Relaxed structures: Zr3S4Te2

One point defect at a time was put into Zr3S4Te2: S vacancy (site 2 of 4); Zr vacancy (site 2 of 3); Zr vacancy (site 3 of 3). The perfect cell has 36 atoms. Its lattice was held, and the atoms relaxed.

Zr3S4Te2 (P3m1), relaxed in rVV10:
{"group": "P3m1", "cell": {"a": 3.797, "c": 18.59}, "sites": [["S", "1b", "1/3", "2/3", 0.0845], ["S", "1c", "2/3", "1/3", 0.2419], ["S", "1c", "2/3", "1/3", 0.5869], ["S", "1c", "2/3", "1/3", 0.9316], ["Te", "1b", "1/3", "2/3", 0.419], ["Te", "1b", "1/3", "2/3", 0.7645], ["Zr", "1a", 0, 0, 0.0083], ["Zr", "1a", 0, 0, 0.3131], ["Zr", "1a", 0, 0, 0.6588]]}

A neutral S vacancy (site 2 of 4) in Zr3S4Te2 (P3m1), 36-atom cell, relaxed in r2SCAN+D3(BJ):
{"group": "P3m1", "cell": {"a": 7.529, "c": 18.595}, "sites": [["S", "1a", 0, 0, 0.5873], ["S", "1a", 0, 0, 0.933], ["S", "1b", "1/3", "2/3", 0.0837], ["S", "3d", 0.0004, 0.5002, 0.5868], ["S", "3d", 0.0008, 0.5004, 0.2431], ["S", "3d", 0.3311, 0.1656, 0.0848], ["S", "3d", 0.5009, 0.0018, 0.9337], ["Te", "1b", "1/3", "2/3", 0.4178], ["Te", "1b", "1/3", "2/3", 0.7618], ["Te", "3d", 0.3292, 0.1646, 0.4166], ["Te", "3d", 0.3337, 0.1669, 0.7617], ["Zr", "1c", "2/3", "1/3", 0.0105], ["Zr", "1c", "2/3", "1/3", 0.3169], ["Zr", "1c", "2/3", "1/3", 0.6577], ["Zr", "3d", 0.1666, 0.3332, 0.6583], ["Zr", "3d", 0.1668, 0.3336, 0.0085], ["Zr", "3d", 0.1697, 0.3394, 0.3147]]}

A neutral S vacancy (site 2 of 4) in Zr3S4Te2 (P3m1), 36-atom cell, relaxed in rVV10:
{"group": "P3m1", "cell": {"a": 7.594, "c": 18.59}, "sites": [["S", "1b", "1/3", "2/3", 0.5863], ["S", "1b", "1/3", "2/3", 0.9319], ["S", "1c", "2/3", "1/3", 0.0849], ["S", "3d", 0.168, 0.3359, 0.0862], ["S", "3d", 0.3313, 0.1656, 0.9328], ["S", "3d", 0.3337, 0.1669, 0.5857], ["S", "3d", 0.3341, 0.1671, 0.2413], ["Te", "1c", "2/3", "1/3", 0.4191], ["Te", "1c", "2/3", "1/3", 0.7638], ["Te", "3d", 0.1664, 0.3329, 0.7636], ["Te", "3d", 0.169, 0.3379, 0.4176], ["Zr", "1a", 0, 0, 0.0112], ["Zr", "1a", 0, 0, 0.3156], ["Zr", "1a", 0, 0, 0.6575], ["Zr", "3d", 0.0002, 0.5001, 0.6581], ["Zr", "3d", 0.5002, 0.0003, 0.0086], ["Zr", "3d", 0.5041, 0.0082, 0.3137]]}

A neutral Zr vacancy (site 2 of 3) in Zr3S4Te2 (P3m1), 36-atom cell, relaxed in r2SCAN+D3(BJ) (doubtful: the cell, or its vacuum, may be too small for this result):
{"group": "P3m1", "cell": {"a": 7.529, "c": 18.595}, "sites": [["S", "1a", 0, 0, 0.0829], ["S", "1c", "2/3", "1/3", 0.2363], ["S", "1c", "2/3", "1/3", 0.5944], ["S", "1c", "2/3", "1/3", 0.9327], ["S", "3d", 0, 0.5, 0.0828], ["S", "3d", 0.1664, 0.3328, 0.5916], ["S", "3d", 0.1668, 0.3335, 0.9328], ["S", "3d", 0.1718, 0.3437, 0.2436], ["Te", "1a", 0, 0, 0.4121], ["Te", "1a", 0, 0, 0.7669], ["Te", "3d", 0.001, 0.5005, 0.7664], ["Te", "3d", 0.5321, 0.0642, 0.4192], ["Zr", "1b", "1/3", "2/3", 0.0088], ["Zr", "1b", "1/3", "2/3", 0.6622], ["Zr", "3d", 0.3222, 0.1611, 0.3002], ["Zr", "3d", 0.3327, 0.1663, 0.6634], ["Zr", "3d", 0.333, 0.1665, 0.0085]]}

A neutral Zr vacancy (site 2 of 3) in Zr3S4Te2 (P3m1), 36-atom cell, relaxed in rVV10 (doubtful: the cell, or its vacuum, may be too small for this result):
{"group": "P3m1", "cell": {"a": 7.594, "c": 18.59}, "sites": [["S", "1a", 0, 0, 0.084], ["S", "1c", "2/3", "1/3", 0.2354], ["S", "1c", "2/3", "1/3", 0.5933], ["S", "1c", "2/3", "1/3", 0.9319], ["S", "3d", 0.0001, 0.5, 0.084], ["S", "3d", 0.1664, 0.3328, 0.5902], ["S", "3d", 0.1668, 0.3336, 0.9319], ["S", "3d", 0.1709, 0.3418, 0.2421], ["Te", "1a", 0, 0, 0.4145], ["Te", "1a", 0, 0, 0.7684], ["Te", "3d", 0.0011, 0.5005, 0.768], ["Te", "3d", 0.5273, 0.0546, 0.4204], ["Zr", "1b", "1/3", "2/3", 0.0092], ["Zr", "1b", "1/3", "2/3", 0.6612], ["Zr", "3d", 0.3228, 0.1614, 0.3001], ["Zr", "3d", 0.3326, 0.1663, 0.6626], ["Zr", "3d", 0.3329, 0.1664, 0.0087]]}

A neutral Zr vacancy (site 3 of 3) in Zr3S4Te2 (P3m1), 36-atom cell, relaxed in r2SCAN+D3(BJ) (doubtful: the cell, or its vacuum, may be too small for this result):
{"group": "P3m1", "cell": {"a": 7.529, "c": 18.595}, "sites": [["S", "1b", "1/3", "2/3", 0.2444], ["S", "1b", "1/3", "2/3", 0.5801], ["S", "1b", "1/3", "2/3", 0.9389], ["S", "1c", "2/3", "1/3", 0.0875], ["S", "3d", 0.1658, 0.3315, 0.0869], ["S", "3d", 0.3237, 0.1618, 0.5873], ["S", "3d", 0.3338, 0.1669, 0.2442], ["S", "3d", 0.3346, 0.1673, 0.9362], ["Te", "1c", "2/3", "1/3", 0.419], ["Te", "1c", "2/3", "1/3", 0.7561], ["Te", "3d", 0.1661, 0.3322, 0.4184], ["Te", "3d", 0.1983, 0.3967, 0.7632], ["Zr", "1a", 0, 0, 0.0106], ["Zr", "1a", 0, 0, 0.3144], ["Zr", "3d", 0.5, 0.0001, 0.315], ["Zr", "3d", 0.5001, 0.0002, 0.0125], ["Zr", "3d", 0.5055, 0.011, 0.6447]]}

A neutral Zr vacancy (site 3 of 3) in Zr3S4Te2 (P3m1), 36-atom cell, relaxed in rVV10 (doubtful: the cell, or its vacuum, may be too small for this result):
{"group": "P3m1", "cell": {"a": 7.594, "c": 18.59}, "sites": [["S", "1b", "1/3", "2/3", 0.2431], ["S", "1b", "1/3", "2/3", 0.5796], ["S", "1b", "1/3", "2/3", 0.9379], ["S", "1c", "2/3", "1/3", 0.0884], ["S", "3d", 0.1656, 0.3313, 0.0877], ["S", "3d", 0.3257, 0.1629, 0.586], ["S", "3d", 0.3338, 0.1669, 0.2428], ["S", "3d", 0.3347, 0.1674, 0.9349], ["Te", "1c", "2/3", "1/3", 0.4208], ["Te", "1c", "2/3", "1/3", 0.759], ["Te", "3d", 0.166, 0.3321, 0.4201], ["Te", "3d", 0.1934, 0.3868, 0.7648], ["Zr", "1a", 0, 0, 0.0099], ["Zr", "1a", 0, 0, 0.3134], ["Zr", "3d", 0.5, 0, 0.0123], ["Zr", "3d", 0.5001, 0.0001, 0.3141], ["Zr", "3d", 0.5052, 0.0104, 0.6453]]}
